Relaxed structures: P63/mmc Ho(10-10) on Fm-3m KF(100)

2 cells of Ho(10-10) on 3 of KF(100), with [1-210] along [011]; the film is strained by +3.8% and +0.9% in the plane and −1.7% along its normal. The learned potential PET-MAD placed the film on the substrate, for up to three pairs of terminations. DFT then relaxed up to 6 Å on each side of the interface, with the rest of the substrate held and the rest of the film rigid, and the same atoms of each slab alone.

The interface (F21Ho16K21), relaxed in r2SCAN+rVV10:
58
Lattice="3.7311 0 0 0 11.1933 0 0 0 43.2" pbc="T T F"
K 0 0 6.966
F 1.865 1.864 6.989
K 0 3.731 6.966
F 1.865 5.595 6.989
K 0 7.462 6.966
F 1.865 9.326 6.989
F 0.004 0.005 9.6
K 1.875 1.873 9.612
F 0.004 3.737 9.6
K 1.875 5.604 9.612
F 0.004 7.468 9.6
K 1.875 9.335 9.612
K 0 0 12.256
F 1.866 1.866 12.256
K 0 3.731 12.256
F 1.866 5.597 12.256
K 0 7.462 12.256
F 1.866 9.328 12.256
F 0 0 14.894
K 1.866 1.866 14.894
F 0 3.731 14.894
K 1.866 5.597 14.894
F 0 7.462 14.894
K 1.866 9.328 14.894
K 0 0 17.533
F 1.866 1.866 17.533
K 0 3.731 17.533
F 1.866 5.597 17.533
K 0 7.462 17.533
F 1.866 9.328 17.533
K 1.862 1.866 20.037
F 3.731 3.815 20.157
F 3.73 11.109 20.154
K 1.866 5.596 20.262
K 1.865 9.329 20.262
F 0 7.462 20.445
F 1.874 1.855 22.419
K 0.008 0.217 22.9
K 0.008 3.494 22.902
K 0.01 7.452 23.369
F 1.874 5.308 23.619
F 1.873 9.597 23.617
Ho 1.874 4.914 25.837
Ho 1.874 9.992 25.836
Ho 0.009 1.856 26.917
Ho 0.009 7.453 27.209
Ho 0.01 4.619 28.909
Ho 0.009 10.287 28.908
Ho 1.875 1.856 29.905
Ho 1.875 7.453 30.01
Ho 1.876 4.655 32.036
Ho 1.876 10.251 32.036
Ho 0.009 1.858 33.048
Ho 0.009 7.454 33.048
Ho 0.003 4.652 35.044
Ho 0.003 10.249 35.044
Ho 1.868 1.858 36.074
Ho 1.868 7.454 36.074

The strained slab of P63/mmc Ho(10-10) alone (Ho16), relaxed in r2SCAN+rVV10:
16
Lattice="3.7311 0 0 0 11.1933 0 0 0 24" pbc="T T F"
Ho 1.876 4.657 7.025
Ho 1.876 10.254 7.025
Ho 0.011 1.859 8.062
Ho 0.011 7.455 8.062
Ho 0.011 4.657 9.966
Ho 0.011 10.254 9.966
Ho 1.876 1.859 10.989
Ho 1.876 7.456 10.989
Ho 1.879 4.658 13.095
Ho 1.879 10.255 13.095
Ho 0.012 1.861 14.107
Ho 0.012 7.458 14.107
Ho 0.006 4.656 16.104
Ho 0.006 10.252 16.104
Ho 1.871 1.861 17.134
Ho 1.871 7.458 17.134
